Relaxed structures: R-3m RbLaO2(0001) on P63mc GaN(0001)A

6 cells of RbLaO2(0001) on 8 of GaN(0001)A, with [1-100] along [11-20]; the film is strained by −1.3% and −1.3% in the plane and +1.0% along its normal. The learned potential PET-MAD placed the film on the substrate, for up to three pairs of terminations. DFT then relaxed up to 6 Å on each side of the interface, with the rest of the substrate held and the rest of the film rigid, and the same atoms of each slab alone.

The interface (72 Ga, 18 La, 72 N, 36 O and 18 Rb atoms), relaxed in r2SCAN+rVV10:
216
Lattice="6.3647 0 0 0 11.0241 0 0 0 57.6" pbc="T T F"
N 1.593 0.886 6.585
N 3.21 3.69 6.585
N 6.339 3.689 6.587
N 4.775 6.398 6.585
N 0.028 9.202 6.585
N 3.156 9.201 6.587
Ga 4.775 4.594 7.13
Ga 1.593 10.106 7.13
Ga 0.217 1.96 7.192
Ga 2.969 1.961 7.191
Ga 1.592 4.343 7.192
Ga 3.4 7.472 7.192
Ga 6.151 7.473 7.191
Ga 4.775 9.855 7.192
N 3.195 1.831 9.124
N 6.354 1.831 9.125
N 1.592 4.606 9.124
N 4.775 4.594 9.149
N 0.013 7.343 9.124
N 3.171 7.343 9.125
N 1.593 10.106 9.149
N 4.775 10.118 9.124
Ga 1.593 0.893 9.76
Ga 4.774 0.918 9.758
Ga 3.207 3.688 9.759
Ga 6.343 3.688 9.759
Ga 1.592 6.43 9.758
Ga 4.775 6.405 9.76
Ga 0.024 9.2 9.759
Ga 3.161 9.2 9.759
N 1.591 0.919 11.708
N 4.774 0.919 11.708
N 0 3.675 11.708
N 3.182 3.675 11.708
N 1.591 6.431 11.708
N 4.774 6.431 11.708
N 0 9.187 11.708
N 3.182 9.187 11.708
Ga 0 1.837 12.347
Ga 3.182 1.837 12.347
Ga 1.591 4.593 12.347
Ga 4.774 4.593 12.347
Ga 0 7.349 12.347
Ga 3.182 7.349 12.347
Ga 1.591 10.105 12.347
Ga 4.774 10.105 12.347
N 0 1.837 14.299
N 3.182 1.837 14.299
N 1.591 4.593 14.299
N 4.774 4.593 14.299
N 0 7.349 14.299
N 3.182 7.349 14.299
N 1.591 10.105 14.299
N 4.774 10.105 14.299
Ga 1.591 0.919 14.938
Ga 4.774 0.919 14.938
Ga 0 3.675 14.938
Ga 3.182 3.675 14.938
Ga 1.591 6.431 14.938
Ga 4.774 6.431 14.938
Ga 0 9.187 14.938
Ga 3.182 9.187 14.938
N 1.591 0.919 16.891
N 4.774 0.919 16.891
N 0 3.675 16.891
N 3.182 3.675 16.891
N 1.591 6.431 16.891
N 4.774 6.431 16.891
N 0 9.187 16.891
N 3.182 9.187 16.891
Ga 0 1.837 17.53
Ga 3.182 1.837 17.53
Ga 1.591 4.593 17.53
Ga 4.774 4.593 17.53
Ga 0 7.349 17.53
Ga 3.182 7.349 17.53
Ga 1.591 10.105 17.53
Ga 4.774 10.105 17.53
N 0 1.837 19.482
N 3.182 1.837 19.482
N 1.591 4.593 19.482
N 4.774 4.593 19.482
N 0 7.349 19.482
N 3.182 7.349 19.482
N 1.591 10.105 19.482
N 4.774 10.105 19.482
Ga 1.591 0.919 20.121
Ga 4.774 0.919 20.121
Ga 0 3.675 20.121
Ga 3.182 3.675 20.121
Ga 1.591 6.431 20.121
Ga 4.774 6.431 20.121
Ga 0 9.187 20.121
Ga 3.182 9.187 20.121
N 1.591 0.919 22.073
N 4.774 0.919 22.073
N 0 3.675 22.073
N 3.182 3.675 22.073
N 1.591 6.431 22.073
N 4.774 6.431 22.073
N 0 9.187 22.073
N 3.182 9.187 22.073
Ga 0 1.837 22.712
Ga 3.182 1.837 22.712
Ga 1.591 4.593 22.712
Ga 4.774 4.593 22.712
Ga 0 7.349 22.712
Ga 3.182 7.349 22.712
Ga 1.591 10.105 22.712
Ga 4.774 10.105 22.712
N 1.59 4.574 24.637
N 1.59 10.09 24.636
N 0.008 1.819 24.69
N 3.171 1.819 24.69
N 4.772 4.638 24.679
N 0.008 7.33 24.687
N 3.171 7.33 24.687
N 4.772 10.154 24.674
Ga 0.002 3.669 25.246
Ga 3.178 3.669 25.246
Ga 0 9.184 25.238
Ga 3.179 9.184 25.238
Ga 1.59 6.372 25.349
Ga 1.59 0.863 25.354
Ga 4.772 0.982 25.364
Ga 4.772 6.494 25.363
N 3.237 3.684 27.168
N 6.304 3.684 27.167
N 3.242 9.204 27.154
N 6.3 9.204 27.154
N 1.589 0.739 27.297
N 1.589 6.24 27.288
N 4.771 6.551 27.538
Ga 4.771 10.18 27.55
N 4.771 1.042 27.555
Ga 4.771 4.663 27.551
Ga 1.588 4.364 27.946
Ga 1.588 9.88 27.931
Ga 0.192 1.932 28.04
Ga 2.984 1.932 28.041
Ga 0.191 7.444 28.015
Ga 2.985 7.444 28.016
N 1.587 8.303 29.135
N 1.587 2.789 29.194
Rb 1.6 0.843 31.867
Rb 1.596 4.445 31.884
Rb 1.615 8.151 31.979
O 2.727 2.637 33.726
O 2.738 6.3 33.763
O 2.736 10.004 33.754
O 6.121 0.801 33.886
O 6.117 4.478 33.898
O 6.098 8.149 33.943
La 3.921 0.803 34.838
La 3.921 4.474 34.842
La 3.919 8.151 34.867
La 0.721 2.638 35.084
La 0.72 6.308 35.099
La 0.721 9.995 35.093
O 4.909 2.636 36.16
O 4.904 6.305 36.174
O 4.905 9.999 36.17
O 1.841 0.806 36.251
O 1.841 4.469 36.254
O 1.839 8.153 36.26
Rb 6.032 0.801 38.247
Rb 2.849 2.638 38.247
Rb 6.032 4.476 38.247
Rb 2.849 6.313 38.247
Rb 6.032 8.15 38.247
Rb 2.849 9.988 38.247
O 3.91 0.801 40.31
O 0.728 2.639 40.31
O 3.91 4.476 40.31
O 0.728 6.313 40.31
O 3.91 8.151 40.31
O 0.728 9.988 40.31
La 1.788 0.801 41.524
La 4.971 2.638 41.524
La 1.788 4.476 41.524
La 4.971 6.313 41.524
La 1.788 8.15 41.524
La 4.971 9.988 41.524
O 6.031 0.801 42.737
O 2.849 2.638 42.737
O 6.031 4.475 42.737
O 2.849 6.313 42.737
O 6.031 8.15 42.737
O 2.849 9.987 42.737
Rb 3.91 0.801 44.8
Rb 0.728 2.638 44.8
Rb 3.91 4.476 44.8
Rb 0.728 6.313 44.8
Rb 3.91 8.15 44.8
Rb 0.728 9.988 44.8
O 1.736 0.797 46.775
O 1.736 4.471 46.775
O 1.736 8.146 46.775
O 5.04 2.633 46.861
O 5.04 6.307 46.861
O 5.04 9.982 46.861
La 2.86 2.634 47.935
La 2.86 6.308 47.935
La 2.86 9.983 47.935
La 6.025 0.796 48.179
La 6.025 4.471 48.179
La 6.025 8.146 48.179
O 3.842 0.795 49.129
O 3.842 4.469 49.129
O 3.842 8.144 49.129
O 0.85 2.634 49.317
O 0.85 6.309 49.317
O 0.85 9.983 49.317
Rb 2 0.8 51.1
Rb 2 4.475 51.1
Rb 2 8.15 51.1

The strained slab of R-3m RbLaO2(0001) alone (18 La, 36 O and 18 Rb atoms), relaxed in r2SCAN+rVV10:
72
Lattice="6.3647 0 0 0 11.0241 0 0 0 33.6" pbc="T T F"
Rb 1.561 0.796 7.281
Rb 1.562 4.47 7.281
Rb 1.562 8.145 7.28
O 2.692 2.633 8.95
O 2.692 6.308 8.949
O 2.692 9.983 8.949
O 6.105 0.796 9.165
O 6.105 4.47 9.165
O 6.105 8.145 9.164
La 3.911 0.796 10.121
La 3.911 4.47 10.121
La 3.911 8.145 10.121
La 0.708 2.633 10.394
La 0.708 6.308 10.393
La 0.708 9.982 10.393
O 4.879 2.633 11.414
O 4.879 6.308 11.414
O 4.879 9.982 11.414
O 1.847 0.796 11.512
O 1.847 4.471 11.512
O 1.847 8.145 11.512
Rb 6.026 0.795 13.527
Rb 2.844 2.632 13.527
Rb 6.026 4.47 13.527
Rb 2.844 6.307 13.527
Rb 6.026 8.145 13.527
Rb 2.844 9.982 13.527
O 3.905 0.796 15.589
O 0.722 2.633 15.589
O 3.905 4.471 15.589
O 0.722 6.308 15.589
O 3.905 8.145 15.589
O 0.722 9.982 15.589
La 1.783 0.795 16.803
La 4.965 2.632 16.803
La 1.783 4.47 16.803
La 4.965 6.307 16.803
La 1.783 8.145 16.803
La 4.965 9.982 16.803
O 6.026 0.795 18.017
O 2.844 2.632 18.017
O 6.026 4.47 18.017
O 2.844 6.307 18.017
O 6.026 8.144 18.017
O 2.844 9.982 18.017
Rb 3.905 0.795 20.079
Rb 0.722 2.632 20.079
Rb 3.905 4.47 20.079
Rb 0.722 6.307 20.079
Rb 3.905 8.145 20.079
Rb 0.722 9.982 20.079
O 1.731 0.791 22.054
O 5.035 2.627 22.14
O 1.731 4.466 22.054
O 5.035 6.302 22.14
O 1.731 8.14 22.054
O 5.035 9.976 22.14
La 2.855 2.628 23.215
La 2.855 6.303 23.215
La 2.855 9.977 23.215
La 6.019 0.791 23.459
La 6.019 4.465 23.459
La 6.019 8.14 23.459
O 3.837 0.789 24.408
O 3.837 4.464 24.408
O 3.837 8.138 24.408
O 0.844 2.628 24.596
O 0.844 6.303 24.596
O 0.844 9.978 24.596
Rb 1.995 0.795 26.38
Rb 1.995 4.469 26.38
Rb 1.995 8.144 26.38

The interface (72 Ga, 18 La, 72 N, 36 O and 18 Rb atoms), relaxed in r2SCAN+rVV10:
216
Lattice="6.3647 0 0 0 11.0241 0 0 0 57.6" pbc="T T F"
Ga 3.207 3.675 6.618
Ga 0.025 9.187 6.618
N 3.183 3.672 8.551
N 0.001 9.184 8.551
N 1.587 0.918 8.698
N 4.774 0.918 8.697
N 6.363 3.671 8.698
N 1.592 6.43 8.697
N 4.769 6.43 8.698
N 3.181 9.183 8.698
Ga 3.182 1.805 9.143
Ga 6.363 1.836 9.091
Ga 1.565 4.607 9.141
Ga 4.8 4.608 9.144
Ga 3.181 7.348 9.091
Ga 6.364 7.317 9.143
Ga 1.617 10.12 9.144
Ga 4.747 10.119 9.141
N 0.001 1.837 11.155
N 3.183 1.847 11.151
N 1.601 4.588 11.151
N 4.766 4.588 11.152
N 3.183 7.349 11.155
N 0.001 7.359 11.151
N 1.584 10.1 11.152
N 4.783 10.1 11.151
Ga 1.589 0.92 11.724
Ga 4.778 0.92 11.723
Ga 0.001 3.671 11.723
Ga 3.183 3.675 11.748
Ga 1.596 6.433 11.723
Ga 4.771 6.433 11.724
Ga 0.001 9.187 11.748
Ga 3.184 9.183 11.723
N 1.591 0.919 13.707
N 4.774 0.919 13.707
N 0 3.675 13.707
N 3.182 3.675 13.707
N 1.591 6.431 13.707
N 4.774 6.431 13.707
N 0 9.187 13.707
N 3.182 9.187 13.707
Ga 0 1.837 14.346
Ga 3.182 1.837 14.346
Ga 1.591 4.593 14.346
Ga 4.774 4.593 14.346
Ga 0 7.349 14.346
Ga 3.182 7.349 14.346
Ga 1.591 10.105 14.346
Ga 4.774 10.105 14.346
N 0 1.837 16.298
N 3.182 1.837 16.298
N 1.591 4.593 16.298
N 4.774 4.593 16.298
N 0 7.349 16.298
N 3.182 7.349 16.298
N 1.591 10.105 16.298
N 4.774 10.105 16.298
Ga 1.591 0.919 16.937
Ga 4.774 0.919 16.937
Ga 0 3.675 16.937
Ga 3.182 3.675 16.937
Ga 1.591 6.431 16.937
Ga 4.774 6.431 16.937
Ga 0 9.187 16.937
Ga 3.182 9.187 16.937
N 1.591 0.919 18.89
N 4.774 0.919 18.89
N 0 3.675 18.89
N 3.182 3.675 18.89
N 1.591 6.431 18.89
N 4.774 6.431 18.89
N 0 9.187 18.89
N 3.182 9.187 18.89
Ga 0 1.837 19.529
Ga 3.182 1.837 19.529
Ga 1.591 4.593 19.529
Ga 4.774 4.593 19.529
Ga 0 7.349 19.529
Ga 3.182 7.349 19.529
Ga 1.591 10.105 19.529
Ga 4.774 10.105 19.529
N 0 1.837 21.481
N 3.182 1.837 21.481
N 1.591 4.593 21.481
N 4.774 4.593 21.481
N 0 7.349 21.481
N 3.182 7.349 21.481
N 1.591 10.105 21.481
N 4.774 10.105 21.481
Ga 1.591 0.919 22.12
Ga 4.774 0.919 22.12
Ga 0 3.675 22.12
Ga 3.182 3.675 22.12
Ga 1.591 6.431 22.12
Ga 4.774 6.431 22.12
Ga 0 9.187 22.12
Ga 3.182 9.187 22.12
N 1.591 0.919 24.073
N 4.774 0.919 24.073
N 0 3.675 24.073
N 3.182 3.675 24.073
N 1.591 6.431 24.073
N 4.774 6.431 24.073
N 0 9.187 24.073
N 3.182 9.187 24.073
Ga 0 1.837 24.712
Ga 3.182 1.837 24.712
Ga 1.591 4.593 24.712
Ga 4.774 4.593 24.712
Ga 0 7.349 24.712
Ga 3.182 7.349 24.712
Ga 1.591 10.105 24.712
Ga 4.774 10.105 24.712
N 1.589 4.587 26.643
N 4.773 10.113 26.65
N 3.183 1.839 26.683
N 6.357 1.835 26.682
N 4.774 4.579 26.68
N 0.006 7.36 26.677
N 3.174 7.358 26.679
N 1.589 10.108 26.679
Ga 1.588 0.922 27.235
Ga 4.774 6.429 27.195
Ga 0.039 3.681 27.338
Ga 3.142 3.687 27.335
Ga 1.586 6.383 27.316
Ga 3.212 9.223 27.333
Ga 6.332 9.222 27.337
Ga 4.769 0.887 27.352
N 4.773 6.43 29.232
N 1.586 0.921 29.31
N 4.76 0.909 29.298
N 0.029 3.678 29.289
N 3.149 3.695 29.288
N 1.584 6.39 29.271
N 3.2 9.205 29.284
N 6.343 9.212 29.291
Ga 4.776 4.521 29.496
Ga 0.057 7.39 29.493
Ga 3.116 7.383 29.473
Ga 3.219 1.876 29.589
Ga 6.308 1.859 29.597
Ga 1.592 10.055 29.594
Rb 1.564 4.547 31.733
Rb 4.726 10.193 31.711
Rb 4.652 6.508 32.184
O 5.765 0.943 33.673
O 5.798 4.741 33.737
O 5.715 8.296 33.748
O 2.674 10.122 33.728
O 2.587 2.905 33.75
O 2.62 6.43 33.808
La 3.648 0.998 34.799
La 0.457 2.791 34.805
La 0.498 10.171 34.787
La 3.658 4.62 35.019
La 0.51 6.5 34.981
La 3.653 8.366 35.015
O 1.534 0.979 36.051
O 4.742 2.785 36.131
O 4.743 10.196 36.112
O 1.52 4.635 36.17
O 4.73 6.493 36.205
O 1.522 8.359 36.169
Rb 5.781 0.981 38.179
Rb 2.599 2.818 38.179
Rb 5.781 4.656 38.179
Rb 2.599 6.493 38.179
Rb 5.781 8.331 38.179
Rb 2.599 10.168 38.179
O 3.66 0.982 40.242
O 0.477 2.819 40.242
O 3.66 4.657 40.242
O 0.477 6.494 40.242
O 3.66 8.331 40.242
O 0.477 10.168 40.242
La 1.538 0.981 41.456
La 4.721 2.818 41.456
La 1.538 4.656 41.456
La 4.721 6.493 41.456
La 1.538 8.331 41.456
La 4.721 10.168 41.456
O 5.781 0.981 42.669
O 2.599 2.818 42.669
O 5.781 4.656 42.669
O 2.599 6.493 42.669
O 5.781 8.33 42.669
O 2.599 10.168 42.669
Rb 3.66 0.981 44.732
Rb 0.478 2.818 44.732
Rb 3.66 4.656 44.732
Rb 0.478 6.493 44.732
Rb 3.66 8.331 44.732
Rb 0.478 10.168 44.732
O 4.668 2.814 46.707
O 4.668 6.489 46.707
O 4.668 10.164 46.707
O 1.607 0.976 46.793
O 1.607 4.65 46.793
O 1.607 8.325 46.793
La 5.792 0.976 47.868
La 5.792 4.651 47.868
La 5.792 8.326 47.868
La 2.592 2.814 48.111
La 2.592 6.489 48.111
La 2.592 10.164 48.111
O 0.409 2.812 49.061
O 0.409 6.487 49.061
O 0.409 10.162 49.061
O 3.782 0.977 49.249
O 3.782 4.651 49.249
O 3.782 8.326 49.249
Rb 4.932 2.818 51.032
Rb 4.932 6.493 51.032
Rb 4.932 10.167 51.032
